Relaxed structures: Ta4CuGa

In Ta4CuGa, every Ta atom was replaced by Ti or Mo. Each began in the structure of Ta4CuGa, and the atoms and the lattice relaxed within its symmetry.

Ti4CuGa (I422), relaxed in PBEsol:
{"group": "I422", "cell": {"a": 6.32, "c": 4.673}, "sites": [["Cu", "2a", 0, 0, 0], ["Ga", "2b", 0, 0, 0.5], ["Ti", "8j", 0.1494, 0.3506, 0.25]]}

Mo4CuGa (I422), relaxed in PBEsol:
{"group": "I422", "cell": {"a": 5.951, "c": 4.946}, "sites": [["Cu", "2a", 0, 0, 0], ["Ga", "2b", 0, 0, 0.5], ["Mo", "8j", 0.1457, 0.3543, 0.25]]}

Mo4CuGa (I422), held on the lattice of Ta4CuGa, relaxed in r2SCAN:
{"group": "I422", "cell": {"a": 6.252, "c": 5.014}, "sites": [["Cu", "2a", 0, 0, 0], ["Ga", "2b", 0, 0, 0.5], ["Mo", "8j", 0.1361, 0.3639, 0.25]]}

Mo4CuGa (I422), held on the lattice of Ta4CuGa, relaxed in PBEsol:
{"group": "I422", "cell": {"a": 6.214, "c": 4.995}, "sites": [["Cu", "2a", 0, 0, 0], ["Ga", "2b", 0, 0, 0.5], ["Mo", "8j", 0.1377, 0.3623, 0.25]]}
